Relaxed structures from a DFT study of a regular O atom near the interface of amorphous HfO2 on amorphous In2O3

They can include metastable forms and reference structures, such as a clean host or a free molecule. Learned potentials proposed many of the starting structures, and made any amorphous part.

A reaction's end (HHf40In52O158, charge +1), relaxed in r2SCAN:
251
Lattice="11 0 0 0 11 0 0 0 26.2338" pbc="T T T"
O 10.875 9.508 0.002
Hf 7.718 8.144 0.203
Hf 5.623 5.466 0.327
O 9.527 7.159 0.257
O 5.829 9.467 0.27
O 10.98 4.591 0.424
In 1.821 5.694 0.515
O 3.922 6.426 0.516
In 9.822 0.244 0.634
O 1.055 0.849 0.57
O 7.72 0.895 0.75
O 2.714 3.688 0.991
O 2.773 9.694 1.107
In 5.717 0.35 1.39
In 0.757 2.917 1.402
In 4.279 8.289 1.356
O 3.774 1.283 1.594
O 6.549 7.159 1.633
O 8.664 9.356 1.655
O 9.898 2.003 1.893
In 10.732 8.325 1.868
In 7.918 2.874 2.049
O 1.529 7.249 2.024
O 5.597 4.595 2.111
In 2.112 0.16 2.447
O 6.094 2.018 2.652
In 4.187 3.075 2.692
O 1.023 4.774 2.912
O 8.241 4.703 3.117
O 0.195 10.185 3.056
O 5.607 10.179 3.234
O 1.367 1.964 3.287
O 4.281 7.495 3.35
In 7.47 9.19 3.304
In 6.466 5.959 3.452
In 10.158 5.347 3.618
In 2.378 6.428 3.718
O 10.047 7.467 3.725
In 10.289 1.438 3.914
O 8.252 1.985 4.095
O 3.514 4.522 4.174
O 7.138 7.599 4.496
O 2.658 10.557 4.51
In 6.335 0.946 4.561
O 4.327 1.994 4.649
In 1.585 3.607 4.65
O 10.436 3.435 4.774
In 4.233 9.046 4.808
O 7.876 10.419 4.931
In 0.772 9.558 5.014
O 2.245 8.018 5.204
O 6.414 5.022 5.416
In 8.282 3.623 5.456
O 1.289 5.568 5.589
In 8.94 7.549 5.607
O 10.721 0.48 5.694
O 9.253 5.524 5.701
In 4.814 3.697 5.809
In 3.184 0.868 6.125
O 6.684 2.396 6.207
O 5.077 10.667 6.162
O 1.836 2.594 6.457
O 10.333 8.915 6.46
O 4.596 7.883 6.613
In 8.979 10.583 6.643
In 2.69 6.671 6.875
In 10.78 4.905 7.014
O 4.206 5.165 7.241
In 6.042 6.328 7.154
O 7.602 7.863 7.194
O 9.615 3.115 7.407
In 0.308 1.641 7.513
O 4.201 2.313 7.466
O 1.856 10.919 7.623
In 6.001 1.353 7.856
In 5.716 9.322 7.855
H 0.509 7.274 8.015
O 7.392 10.747 8.065
O 1.62 5.09 8.179
O 1.391 7.725 8.219
O 10.062 0.204 8.396
O 10.193 6.433 8.368
In 2.977 3.604 8.541
O 7.315 5.158 8.597
In 0.357 9.504 8.613
O 4.713 10.948 9.002
In 8.322 7.163 9.069
O 5.91 7.637 9.084
In 8.655 3.427 9.326
O 1.501 2.164 9.364
In 2.699 0.384 9.596
O 6.618 2.389 9.578
O 9.582 8.893 9.674
O 10.451 4.2 9.945
In 0.714 5.835 9.876
In 8.573 10.793 10.017
O 4.043 4.2 10.186
In 6.034 4.51 10.167
O 1.444 9.942 10.394
O 9.275 1.768 10.654
O 6.642 10.001 10.838
In 5.58 0.834 10.855
In 0.305 2.747 11.13
O 7.938 7.295 11.143
In 5.645 8.004 11.133
O 3.516 7.412 11.18
O 3.611 1.151 11.332
O 7.821 4.265 11.296
O 0.456 7.13 11.434
O 1.651 4.704 11.56
O 5.724 5.92 11.72
In 9.694 8.261 11.803
In 1.979 8.59 11.895
In 3.651 5.423 11.974
O 9.002 10.26 12.07
In 8.258 2.598 12.447
O 6.709 1.199 12.504
In 7.649 5.881 12.735
O 0.991 1.589 12.796
O 10.213 3.659 12.865
In 3.041 2.242 13.035
In 0.208 5.481 13.009
O 4.443 3.716 13.118
O 5.828 8.639 13.162
In 7.135 10.255 13.201
O 0.221 9.017 13.28
O 9.49 6.788 13.406
O 3.144 9.083 13.542
In 10.284 10.846 13.588
O 9.252 1.589 14.035
O 3.959 6.111 14.148
O 7.195 3.491 14.182
O 1.559 3.987 14.247
O 3.655 1.025 14.601
Hf 0.129 2.643 14.602
O 6.694 6.032 14.577
O 8.814 9.387 14.645
Hf 4.532 8.108 14.725
Hf 5.398 4.325 14.812
O 0.777 6.454 14.775
In 2.247 10.452 14.798
O 6.889 0.352 15.142
O 0.497 0.545 15.178
Hf 10.456 8.008 15.164
Hf 2.44 5.522 15.536
Hf 7.933 2.215 15.632
O 9.681 3.64 15.652
O 1.206 8.86 15.711
O 6.23 8.464 15.798
O 3.59 3.868 15.925
O 3.866 9.766 16.071
Hf 4.923 0.637 16.2
O 5.896 2.613 16.265
O 9.211 6.539 16.256
O 3.362 7.205 16.337
Hf 7.143 6.844 16.456
Hf 8.066 10.072 16.496
O 9.138 0.824 16.591
O 0.9 2.467 16.601
O 5.695 5.367 16.712
O 10.025 9.325 16.89
Hf 9.392 4.744 17.287
Hf 0.096 0.796 17.419
O 1.751 5.077 17.379
Hf 2.279 8.55 17.379
O 8.039 3.237 17.485
O 6.249 10.735 17.485
O 3.653 1.181 17.628
Hf 2.57 3.141 17.656
O 7.814 8.374 17.767
O 1.502 10.428 17.888
Hf 6.241 3.997 18.012
O 0.67 7.497 18.109
O 7.65 5.624 18.247
O 4.399 3.454 18.558
O 10.611 4.47 18.783
Hf 9.932 8.626 18.823
O 8.489 10.383 18.812
O 10.07 1.585 19.043
O 1.491 1.694 18.955
Hf 6.572 9.684 19.13
O 3.172 9.063 19.192
Hf 2.923 0.17 19.378
Hf 1.211 5.844 19.362
O 5.831 7.85 19.366
O 2.128 3.908 19.642
O 3.149 6.283 19.57
O 9.056 7.201 19.899
O 4.963 10.731 19.914
Hf 0.233 2.948 20.139
O 6.134 4.476 20.086
Hf 7.144 6.41 20.209
O 10.505 9.921 20.247
Hf 8.941 0.607 20.429
Hf 4.09 3.683 20.529
Hf 4.027 7.688 20.502
O 7.205 1.807 20.594
O 0.5 7.439 20.625
O 3.668 1.716 20.784
O 7.191 10.251 21.057
O 0.283 4.923 21.183
O 1.929 10.766 21.211
O 8.429 5.142 21.288
O 9.579 2.498 21.351
Hf 5.624 0.788 21.535
O 5.479 6.66 21.498
Hf 0.85 9.11 21.72
Hf 7.452 3.497 21.834
Hf 9.903 6.538 21.831
O 1.088 2.478 21.996
O 3.194 4.732 21.987
O 7.8 7.601 21.989
O 2.786 8.083 22.034
O 5.372 2.861 22.153
O 9.33 0.13 22.377
O 10.015 8.531 22.629
O 4.259 10.934 22.731
Hf 2.471 1.073 22.821
Hf 8.052 9.564 22.881
Hf 1.319 4.454 23.018
O 6.461 4.793 23.199
O 0.666 6.474 23.191
Hf 10.232 1.795 23.292
Hf 6.477 6.815 23.365
O 6.789 0.334 23.521
O 8.212 2.794 23.525
Hf 4.444 4.406 23.616
O 6.163 8.845 23.638
O 0.816 0.609 23.834
O 2.995 2.831 23.815
O 1.161 9.054 23.807
O 9.232 6.284 23.89
O 4.554 6.447 23.947
O 10.761 3.663 24.014
Hf 2.627 7.324 23.989
O 2.495 5.237 24.517
Hf 5.032 10.314 24.531
Hf 10.478 7.88 24.67
O 8.591 9.021 24.793
O 3.143 0.438 24.864
O 3.528 8.917 24.921
O 9.356 1.134 25.029
Hf 7.43 1.781 25.103
In 9.402 4.758 25.327
O 6.898 6.566 25.399
O 4.989 3.88 25.506
Hf 1.776 10.105 25.544
O 5.485 1.13 25.588
O 1.282 7.387 25.59
In 3.544 2.249 25.873
O 7.82 3.632 26.203

A reaction's end (HHf40In52O158, charge +1), relaxed in r2SCAN:
251
Lattice="11 0 0 0 11 0 0 0 26.2338" pbc="T T T"
O 10.872 9.485 0.004
Hf 7.715 8.129 0.196
Hf 5.615 5.445 0.31
O 9.523 7.142 0.26
O 5.831 9.456 0.274
O 10.975 4.563 0.415
In 1.814 5.667 0.516
O 3.913 6.402 0.522
In 9.822 0.226 0.635
O 1.049 0.816 0.584
O 7.715 0.884 0.753
O 2.707 3.656 0.995
O 2.77 9.65 1.124
In 5.713 0.332 1.396
In 0.746 2.891 1.415
In 4.296 8.261 1.362
O 3.767 1.252 1.599
O 6.524 7.147 1.625
O 8.66 9.346 1.648
O 9.894 1.972 1.92
In 10.724 8.295 1.866
In 7.913 2.839 2.046
O 5.594 4.569 2.094
O 1.496 7.186 2.057
In 2.11 0.122 2.461
O 6.091 1.992 2.669
In 4.19 3.046 2.688
O 0.988 4.696 2.903
O 0.201 10.126 3.072
O 8.209 4.651 3.174
O 5.61 10.165 3.25
O 1.343 1.911 3.305
In 7.477 9.186 3.302
In 6.402 5.952 3.443
O 4.269 7.466 3.364
In 10.149 5.313 3.613
O 9.972 7.422 3.694
In 2.37 6.4 3.751
In 10.28 1.401 3.953
O 8.247 1.937 4.104
O 3.506 4.503 4.152
O 7.068 7.597 4.481
O 2.666 10.526 4.526
In 6.33 0.918 4.587
In 1.596 3.562 4.637
O 4.309 1.988 4.654
O 10.431 3.404 4.839
In 4.24 9.024 4.823
In 0.772 9.522 5.033
O 7.898 10.372 4.957
O 2.238 8.001 5.243
In 8.224 3.627 5.396
O 6.369 5.036 5.415
O 1.279 5.553 5.543
In 8.867 7.506 5.561
O 10.716 0.39 5.715
O 9.231 5.492 5.702
In 4.779 3.701 5.813
In 3.187 0.849 6.141
O 6.663 2.412 6.2
O 5.093 10.686 6.172
O 1.809 2.539 6.444
O 10.347 8.772 6.488
O 4.589 7.917 6.643
In 8.994 10.466 6.687
In 10.793 4.772 6.921
In 2.597 6.712 6.96
In 5.988 6.341 7.148
O 4.151 5.189 7.23
O 7.578 7.873 7.183
In 0.309 1.565 7.543
O 4.197 2.322 7.47
O 9.634 3.054 7.466
O 1.887 10.895 7.668
H 10.375 7.22 7.76
In 6.011 1.377 7.874
In 5.688 9.35 7.878
O 1.538 4.999 8.113
O 7.401 10.759 8.078
O 10.067 6.433 8.245
O 10.117 0.079 8.415
In 2.967 3.608 8.537
O 1.578 7.657 8.516
O 7.284 5.193 8.614
In 0.457 9.378 8.669
O 4.712 10.972 9.027
In 8.166 7.208 9.124
O 5.916 7.67 9.119
In 8.679 3.486 9.343
O 1.486 2.184 9.37
In 2.688 0.403 9.648
O 6.625 2.4 9.597
O 9.576 8.818 9.663
In 0.804 6.011 9.766
O 10.416 4.424 9.967
In 8.612 10.793 10
O 4.028 4.234 10.168
In 6.023 4.492 10.188
O 1.4 10.009 10.492
O 9.329 1.815 10.627
O 6.679 10.005 10.841
In 5.597 0.824 10.882
In 0.32 2.901 11.08
O 7.902 7.324 11.202
O 3.534 7.432 11.234
In 5.642 8.023 11.186
O 7.82 4.272 11.299
O 3.628 1.185 11.356
O 0.458 7.163 11.438
O 1.658 4.754 11.508
O 5.726 5.918 11.73
In 9.688 8.265 11.812
In 1.987 8.602 11.924
In 3.655 5.43 11.981
O 9.053 10.287 12.042
In 8.283 2.605 12.437
O 6.755 1.192 12.509
O 0.957 1.612 12.73
In 7.656 5.867 12.755
O 10.226 3.694 12.855
In 0.213 5.521 12.957
In 3.029 2.267 13.065
O 4.458 3.722 13.113
O 5.829 8.691 13.194
In 7.212 10.258 13.233
In 10.496 0.003 13.328
O 0.211 9.052 13.288
O 9.492 6.797 13.403
O 3.139 9.1 13.572
O 9.278 1.584 14.013
O 7.212 3.526 14.166
O 1.6 3.956 14.204
O 3.967 6.113 14.156
O 3.656 1.038 14.611
Hf 0.126 2.671 14.605
O 6.692 6.059 14.582
O 0.78 6.459 14.739
Hf 4.537 8.118 14.739
O 8.759 9.332 14.661
Hf 5.398 4.345 14.811
In 2.257 10.458 14.853
O 6.9 0.377 15.146
O 0.507 0.566 15.132
Hf 10.443 8.055 15.136
Hf 2.431 5.535 15.526
Hf 7.942 2.231 15.61
O 9.691 3.668 15.637
O 1.206 8.848 15.719
O 6.201 8.466 15.843
O 3.59 3.883 15.922
O 3.878 9.775 16.092
Hf 4.935 0.648 16.201
O 5.904 2.632 16.25
O 9.229 6.56 16.26
O 3.35 7.205 16.339
Hf 7.154 6.86 16.454
Hf 8.082 10.095 16.482
O 9.141 0.856 16.587
O 0.894 2.471 16.597
O 5.703 5.382 16.712
O 10.047 9.388 16.89
Hf 9.404 4.763 17.283
Hf 0.09 0.789 17.402
O 1.735 5.081 17.368
Hf 2.269 8.538 17.394
O 8.047 3.256 17.463
O 6.26 10.749 17.483
O 3.665 1.197 17.627
Hf 2.571 3.147 17.647
O 7.843 8.39 17.765
O 1.527 10.439 17.861
Hf 6.248 4.007 18.003
O 0.657 7.505 18.13
O 7.659 5.635 18.244
O 4.401 3.472 18.549
O 10.609 4.467 18.789
Hf 9.913 8.635 18.805
O 8.488 10.396 18.817
O 1.495 1.693 18.947
O 10.08 1.571 19.043
Hf 6.576 9.689 19.122
O 3.165 9.061 19.202
Hf 2.925 0.172 19.367
Hf 1.207 5.841 19.369
O 5.841 7.85 19.364
O 2.13 3.908 19.636
O 3.148 6.286 19.565
O 9.069 7.196 19.9
O 4.964 10.729 19.906
Hf 0.237 2.94 20.134
O 6.145 4.471 20.082
Hf 7.153 6.408 20.207
O 10.507 9.903 20.243
Hf 8.944 0.604 20.431
Hf 4.094 3.68 20.52
Hf 4.032 7.684 20.502
O 7.207 1.8 20.596
O 0.522 7.417 20.654
O 3.674 1.713 20.774
O 7.186 10.243 21.059
O 0.285 4.911 21.188
O 1.933 10.759 21.207
O 8.432 5.137 21.29
O 9.58 2.491 21.35
Hf 5.621 0.782 21.528
O 5.483 6.651 21.498
Hf 0.855 9.101 21.721
Hf 7.456 3.49 21.832
Hf 9.909 6.529 21.832
O 1.09 2.466 21.993
O 3.195 4.721 21.985
O 7.803 7.596 21.988
O 2.799 8.071 22.043
O 5.374 2.856 22.148
O 9.329 0.119 22.377
O 10.021 8.522 22.634
O 4.262 10.929 22.733
Hf 2.466 1.057 22.821
Hf 8.052 9.554 22.879
Hf 1.32 4.439 23.019
O 6.465 4.779 23.201
O 0.662 6.457 23.21
Hf 10.231 1.782 23.291
Hf 6.482 6.801 23.361
O 6.792 0.32 23.529
O 8.21 2.782 23.527
Hf 4.446 4.386 23.61
O 6.165 8.83 23.642
O 0.811 0.595 23.829
O 2.996 2.812 23.814
O 1.169 9.036 23.813
O 9.226 6.272 23.889
O 10.76 3.649 24.01
O 4.561 6.426 23.957
Hf 2.633 7.306 23.995
O 2.497 5.219 24.519
Hf 5.031 10.3 24.531
Hf 10.481 7.862 24.671
O 8.591 9.005 24.793
O 3.135 0.413 24.87
O 3.537 8.896 24.93
O 9.355 1.123 25.034
Hf 7.427 1.763 25.101
In 9.396 4.737 25.319
O 6.9 6.548 25.398
O 4.986 3.854 25.501
O 5.481 1.113 25.592
O 1.29 7.377 25.604
Hf 1.781 10.072 25.559
In 3.538 2.226 25.872
O 7.817 3.617 26.209

A reaction's end (HHf40In52O158, charge +1), relaxed in r2SCAN:
251
Lattice="11 0 0 0 11 0 0 0 26.2338" pbc="T T T"
O 10.872 9.513 0.003
Hf 7.707 8.159 0.197
Hf 5.587 5.482 0.32
O 9.519 7.168 0.257
O 5.83 9.48 0.266
O 10.988 4.595 0.4
In 1.805 5.712 0.53
O 3.896 6.452 0.523
In 9.835 0.258 0.626
O 1.061 0.856 0.572
O 7.726 0.896 0.746
O 2.712 3.696 0.998
O 2.771 9.686 1.117
In 5.726 0.359 1.392
In 0.752 2.941 1.427
In 4.298 8.303 1.383
O 3.775 1.283 1.591
O 6.527 7.188 1.648
O 8.653 9.353 1.659
O 9.901 2.008 1.892
In 10.697 8.325 1.87
In 7.922 2.865 2.047
O 5.573 4.608 2.101
O 1.478 7.241 2.064
In 2.112 0.169 2.444
O 6.09 2.03 2.653
In 4.172 3.076 2.694
O 0.982 4.758 2.915
O 0.173 10.202 3.047
O 8.235 4.683 3.15
O 5.626 10.173 3.236
O 1.363 1.965 3.306
In 7.477 9.152 3.32
In 6.469 5.943 3.443
O 4.244 7.5 3.366
In 10.149 5.371 3.674
O 9.978 7.492 3.749
In 2.353 6.423 3.752
In 10.29 1.418 3.911
O 8.246 1.929 4.087
O 3.468 4.505 4.18
O 7.092 7.577 4.528
O 2.654 10.541 4.5
In 6.343 0.916 4.564
O 4.328 1.973 4.636
In 1.531 3.621 4.685
O 10.387 3.42 4.772
In 4.224 9.041 4.825
In 0.752 9.54 4.978
O 7.893 10.358 4.967
O 2.219 8.024 5.241
In 8.267 3.59 5.441
O 6.365 4.987 5.391
O 1.175 5.601 5.566
O 10.738 0.473 5.707
O 9.181 5.524 5.739
In 8.891 7.562 5.663
In 4.775 3.67 5.802
In 3.189 0.862 6.11
O 6.683 2.372 6.205
O 5.094 10.676 6.174
O 1.842 2.571 6.456
O 10.365 8.88 6.473
O 4.572 7.911 6.626
In 9.026 10.564 6.659
In 2.56 6.72 6.953
In 10.679 5 7.09
In 5.928 6.306 7.06
O 4.099 5.172 7.185
O 7.514 7.822 7.231
O 9.615 3.113 7.428
In 0.306 1.641 7.534
O 4.207 2.31 7.476
O 1.918 10.935 7.633
In 6 1.327 7.856
In 5.727 9.293 7.867
O 1.512 5.037 8.13
O 7.432 10.733 8.072
O 10.147 0.106 8.42
In 2.938 3.621 8.487
O 9.968 6.531 8.465
O 1.645 7.672 8.547
In 0.593 9.429 8.527
O 7.156 5.032 8.554
O 4.732 10.921 9.022
In 7.989 6.934 9.127
O 5.846 7.596 9.126
H 9.934 7.902 9.059
In 8.67 3.439 9.335
O 1.499 2.181 9.357
In 2.723 0.426 9.627
O 6.628 2.319 9.606
O 9.769 8.758 9.616
In 0.739 6.035 9.774
O 10.439 4.337 9.925
In 8.625 10.824 9.968
O 3.976 4.197 10.162
In 5.971 4.372 10.209
O 1.443 10.016 10.438
O 9.326 1.798 10.628
O 6.723 9.961 10.809
In 5.615 0.76 10.876
In 0.346 2.884 11.085
O 7.93 7.316 11.17
In 5.627 8.004 11.178
O 7.815 4.257 11.266
O 3.539 7.427 11.253
O 3.658 1.163 11.355
O 1.644 4.744 11.518
O 0.485 7.154 11.477
O 5.731 5.887 11.698
In 9.712 8.229 11.821
In 2 8.629 11.891
In 3.64 5.426 11.967
O 9.102 10.246 11.963
In 8.291 2.6 12.431
O 6.789 1.153 12.489
O 0.971 1.603 12.735
In 7.646 5.852 12.738
O 10.222 3.683 12.85
In 3.044 2.254 13.046
In 0.225 5.505 12.98
O 4.459 3.721 13.098
O 5.842 8.68 13.172
In 7.241 10.232 13.215
O 0.228 9.047 13.29
In 10.472 10.976 13.347
O 9.483 6.777 13.399
O 3.15 9.109 13.557
O 9.279 1.571 14.004
O 7.21 3.514 14.146
O 3.971 6.114 14.149
O 1.589 3.971 14.212
O 3.659 1.041 14.606
Hf 0.131 2.664 14.598
O 6.692 6.049 14.571
O 8.788 9.378 14.618
Hf 4.539 8.124 14.727
Hf 5.397 4.343 14.804
O 0.775 6.463 14.76
In 2.261 10.461 14.839
O 6.902 0.376 15.137
O 0.51 0.565 15.133
Hf 10.458 8.057 15.139
Hf 2.438 5.541 15.527
Hf 7.942 2.226 15.604
O 9.688 3.658 15.629
O 1.216 8.857 15.719
O 6.227 8.474 15.806
O 3.594 3.886 15.914
O 3.886 9.778 16.082
Hf 4.938 0.652 16.194
O 5.907 2.635 16.24
O 9.22 6.558 16.248
O 3.362 7.215 16.332
Hf 7.155 6.859 16.449
Hf 8.078 10.094 16.472
O 9.145 0.85 16.581
O 0.901 2.48 16.59
O 5.705 5.382 16.706
O 10.032 9.354 16.868
Hf 9.403 4.762 17.273
Hf 0.098 0.805 17.401
O 1.75 5.09 17.369
Hf 2.279 8.547 17.393
O 8.047 3.255 17.456
O 6.264 10.753 17.476
O 3.666 1.199 17.621
Hf 2.576 3.155 17.647
O 7.829 8.392 17.758
O 1.518 10.443 17.864
Hf 6.252 4.012 18.002
O 0.664 7.513 18.122
O 7.661 5.637 18.24
O 4.405 3.475 18.547
O 10.613 4.479 18.777
Hf 9.918 8.641 18.804
O 8.496 10.398 18.803
O 1.498 1.705 18.941
O 10.082 1.586 19.034
Hf 6.58 9.696 19.118
O 3.171 9.074 19.199
Hf 2.929 0.182 19.368
Hf 1.21 5.853 19.367
O 5.838 7.861 19.364
O 2.134 3.92 19.634
O 3.148 6.303 19.561
O 9.065 7.212 19.895
O 4.969 10.741 19.902
Hf 0.239 2.954 20.131
O 6.142 4.486 20.078
Hf 7.15 6.421 20.207
O 10.509 9.918 20.236
Hf 8.946 0.616 20.422
Hf 4.097 3.691 20.52
Hf 4.033 7.696 20.505
O 7.209 1.814 20.587
O 0.515 7.435 20.645
O 3.675 1.725 20.771
O 7.195 10.257 21.048
O 0.287 4.928 21.18
O 1.932 10.774 21.203
O 9.583 2.504 21.34
O 8.432 5.151 21.286
Hf 5.626 0.795 21.527
O 5.485 6.666 21.5
Hf 0.853 9.117 21.718
Hf 7.455 3.503 21.828
Hf 9.906 6.546 21.832
O 1.093 2.484 21.988
O 3.198 4.737 21.98
O 7.803 7.61 21.984
O 2.793 8.085 22.04
O 5.376 2.869 22.143
O 9.333 0.135 22.368
O 10.018 8.539 22.63
O 4.261 10.943 22.725
Hf 2.471 1.078 22.819
Hf 8.051 9.572 22.875
Hf 1.321 4.459 23.017
O 6.465 4.795 23.199
O 0.653 6.473 23.207
Hf 10.233 1.799 23.284
Hf 6.492 6.815 23.368
O 6.789 0.337 23.513
O 8.212 2.793 23.516
Hf 4.445 4.41 23.61
O 6.167 8.846 23.639
O 0.815 0.614 23.825
O 2.995 2.835 23.813
O 1.164 9.056 23.808
O 9.211 6.295 23.889
O 10.756 3.669 24
O 4.565 6.448 23.959
Hf 2.633 7.328 23.996
O 2.499 5.244 24.511
Hf 5.033 10.321 24.527
Hf 10.477 7.887 24.671
O 8.589 9.028 24.791
O 3.141 0.439 24.864
O 3.533 8.923 24.919
O 9.358 1.136 25.02
Hf 7.433 1.784 25.1
In 9.4 4.76 25.319
O 6.889 6.571 25.413
O 4.981 3.888 25.505
O 5.488 1.137 25.585
O 1.286 7.403 25.599
Hf 1.781 10.099 25.552
In 3.536 2.253 25.874
O 7.831 3.624 26.2

A reaction's end (HHf40In52O158, charge +1), relaxed in r2SCAN:
251
Lattice="11 0 0 0 11 0 0 0 26.2338" pbc="T T T"
O 10.912 9.503 0.037
Hf 5.41 5.511 0.208
Hf 7.757 8.183 0.227
O 9.522 7.17 0.263
O 5.841 9.501 0.251
O 10.964 4.59 0.445
O 1.111 0.843 0.538
In 9.807 0.228 0.56
O 3.79 6.532 0.61
O 7.74 0.867 0.684
In 1.706 5.785 0.783
O 2.726 3.725 0.979
O 2.819 9.732 1.119
In 0.791 2.876 1.286
In 5.762 0.368 1.372
In 4.35 8.364 1.45
O 3.812 1.311 1.596
O 8.687 9.421 1.677
O 9.936 1.981 1.794
O 6.565 7.442 1.833
In 7.981 2.892 1.954
O 5.585 4.712 2.021
In 10.678 8.521 2.013
O 1.424 7.458 2.162
In 2.16 0.195 2.461
O 6.156 2.074 2.549
In 4.266 3.11 2.649
O 8.311 4.774 2.881
O 1.046 4.989 2.899
O 1.406 2.055 3.227
O 5.682 10.213 3.244
O 0.242 10.331 3.236
In 7.421 8.984 3.3
In 6.604 5.879 3.415
O 4.163 7.62 3.429
In 10.123 5.44 3.591
O 9.783 7.547 3.695
In 10.339 1.422 3.804
In 2.296 6.656 3.856
O 8.304 2.032 3.99
O 3.524 4.538 4.098
In 6.526 0.899 4.508
O 2.791 10.685 4.488
O 10.449 3.484 4.646
In 1.567 3.726 4.577
O 4.646 2.048 4.669
O 6.998 7.465 4.662
In 4.291 9.125 4.884
O 8.023 10.242 4.883
In 0.918 9.878 5.31
O 6.56 4.751 5.436
O 2.235 8.216 5.41
In 8.459 3.52 5.566
O 1.356 5.693 5.591
O 10.675 0.683 5.724
In 4.689 3.851 5.733
O 9.285 5.616 5.682
In 8.941 7.715 5.657
In 3.407 0.965 6.089
O 5.22 10.701 6.201
O 2.063 2.707 6.347
O 7.487 1.753 6.411
O 4.673 7.935 6.646
O 10.325 9.116 6.585
In 8.881 10.902 6.653
In 6.143 6.336 7.011
In 2.723 6.826 7.039
In 10.808 5.173 7.053
O 4.26 5.286 7.208
O 7.618 7.851 7.249
O 1.955 0.005 7.379
In 0.495 1.759 7.388
O 4.442 2.461 7.398
O 9.81 3.261 7.407
In 6.094 1.318 7.878
In 5.72 9.29 7.952
O 1.644 5.046 8.135
O 7.436 10.639 8.228
O 10.258 0.311 8.417
O 10.217 6.677 8.433
In 3.056 3.616 8.488
O 7.366 5.119 8.571
O 1.799 7.715 8.649
In 0.191 9.006 8.613
O 4.667 10.983 8.979
In 8.253 7.141 9.144
H 10.078 0.848 9.233
O 5.953 7.588 9.153
O 1.565 2.172 9.285
In 8.746 3.483 9.31
In 2.592 0.27 9.501
O 6.627 2.352 9.623
In 0.865 6.004 9.799
O 9.446 8.939 9.77
O 10.499 4.346 9.961
In 6.067 4.471 10.133
O 4.072 4.168 10.166
In 8.322 10.698 10.187
O 1.286 9.918 10.352
O 9.349 1.69 10.511
In 5.45 0.85 10.887
O 6.446 9.952 10.925
In 0.407 2.868 11.077
O 7.911 7.272 11.226
In 5.616 7.928 11.204
O 3.472 1.087 11.318
O 7.874 4.233 11.26
O 3.522 7.352 11.269
O 1.681 4.71 11.531
O 0.446 7.137 11.465
O 5.745 5.825 11.74
In 1.98 8.599 11.848
In 9.67 8.227 11.873
In 3.678 5.349 11.992
O 8.928 10.216 12.157
O 6.782 1.136 12.407
In 8.288 2.566 12.405
O 0.92 1.554 12.724
O 10.229 3.643 12.83
In 7.673 5.802 12.761
In 0.217 5.475 12.967
In 2.995 2.192 13.066
O 4.44 3.631 13.119
O 5.813 8.572 13.234
O 0.195 9.035 13.291
In 7.095 10.207 13.283
O 9.5 6.739 13.435
In 10.444 10.957 13.357
O 3.106 9.048 13.541
O 9.257 1.556 14.001
O 7.19 3.45 14.13
O 1.585 3.897 14.207
O 3.986 6.035 14.178
O 3.648 0.961 14.594
Hf 0.105 2.627 14.613
O 6.742 5.964 14.601
O 0.785 6.409 14.748
O 8.732 9.228 14.725
Hf 5.389 4.287 14.813
Hf 4.488 8.059 14.75
In 2.227 10.389 14.835
O 6.883 0.331 15.133
O 0.495 0.523 15.132
Hf 10.435 7.994 15.167
Hf 2.423 5.475 15.54
Hf 7.927 2.202 15.604
O 9.67 3.639 15.63
O 1.196 8.793 15.741
O 3.578 3.818 15.924
O 6.13 8.377 15.873
O 3.846 9.725 16.093
Hf 4.91 0.599 16.206
O 5.896 2.588 16.24
O 9.253 6.529 16.294
O 3.323 7.149 16.348
Hf 7.148 6.813 16.453
Hf 8.088 10.064 16.503
O 9.132 0.829 16.57
O 0.876 2.422 16.602
O 5.688 5.337 16.712
O 10.067 9.401 16.929
Hf 9.397 4.725 17.296
Hf 0.083 0.723 17.402
O 1.731 5.033 17.378
Hf 2.274 8.497 17.42
O 8.033 3.221 17.459
O 6.246 10.696 17.469
O 3.653 1.151 17.626
Hf 2.561 3.092 17.651
O 7.837 8.353 17.761
O 1.54 10.391 17.876
Hf 6.241 3.977 18.01
O 0.656 7.469 18.158
O 7.65 5.601 18.251
O 4.399 3.418 18.545
O 10.605 4.432 18.795
Hf 9.915 8.6 18.821
O 8.47 10.364 18.812
O 10.08 1.528 19.024
O 1.494 1.642 18.951
Hf 6.562 9.648 19.122
O 3.169 9.004 19.242
Hf 2.921 0.12 19.386
Hf 1.209 5.805 19.391
O 5.832 7.81 19.413
O 2.127 3.864 19.633
O 3.152 6.244 19.592
O 9.067 7.158 19.905
O 4.966 10.711 19.89
Hf 0.24 2.9 20.124
O 6.125 4.46 20.085
Hf 7.144 6.385 20.237
O 10.504 9.863 20.252
Hf 8.935 0.575 20.416
Hf 4.088 3.633 20.513
O 7.201 1.769 20.569
Hf 4.032 7.625 20.565
O 0.527 7.386 20.692
O 3.656 1.67 20.791
O 7.183 10.206 21.051
O 0.295 4.89 21.188
O 1.934 10.708 21.215
O 9.583 2.464 21.314
O 8.429 5.111 21.303
Hf 5.628 0.743 21.528
O 5.496 6.628 21.594
Hf 7.452 3.456 21.81
Hf 0.856 9.064 21.758
Hf 9.893 6.513 21.852
O 1.085 2.439 21.991
O 3.208 4.701 21.958
O 7.817 7.579 21.986
O 5.378 2.824 22.134
O 2.792 7.988 22.109
O 9.332 0.096 22.354
O 10.022 8.504 22.66
O 4.265 10.87 22.711
Hf 2.486 1.033 22.812
Hf 8.056 9.536 22.88
Hf 1.315 4.424 23.023
O 6.489 4.731 23.225
Hf 10.246 1.759 23.253
O 0.553 6.396 23.284
Hf 6.605 6.738 23.444
O 6.784 0.283 23.484
O 8.227 2.722 23.462
Hf 4.446 4.375 23.58
O 6.206 8.774 23.683
O 0.826 0.55 23.804
O 2.999 2.797 23.802
O 9.068 6.286 23.901
O 1.175 8.981 23.856
O 10.759 3.623 24.02
Hf 2.659 7.274 24.084
O 4.668 6.365 24.157
O 2.542 5.211 24.439
Hf 5.056 10.276 24.527
Hf 10.482 7.85 24.715
O 3.162 0.411 24.842
O 8.619 9.047 24.816
O 3.553 8.891 24.946
O 9.368 1.091 24.968
Hf 7.437 1.754 25.06
In 9.411 4.747 25.313
O 5.492 1.119 25.549
O 4.968 3.84 25.489
O 6.882 6.566 25.553
O 1.283 7.317 25.638
Hf 1.811 10.088 25.56
In 3.543 2.226 25.863
O 7.881 3.553 26.114
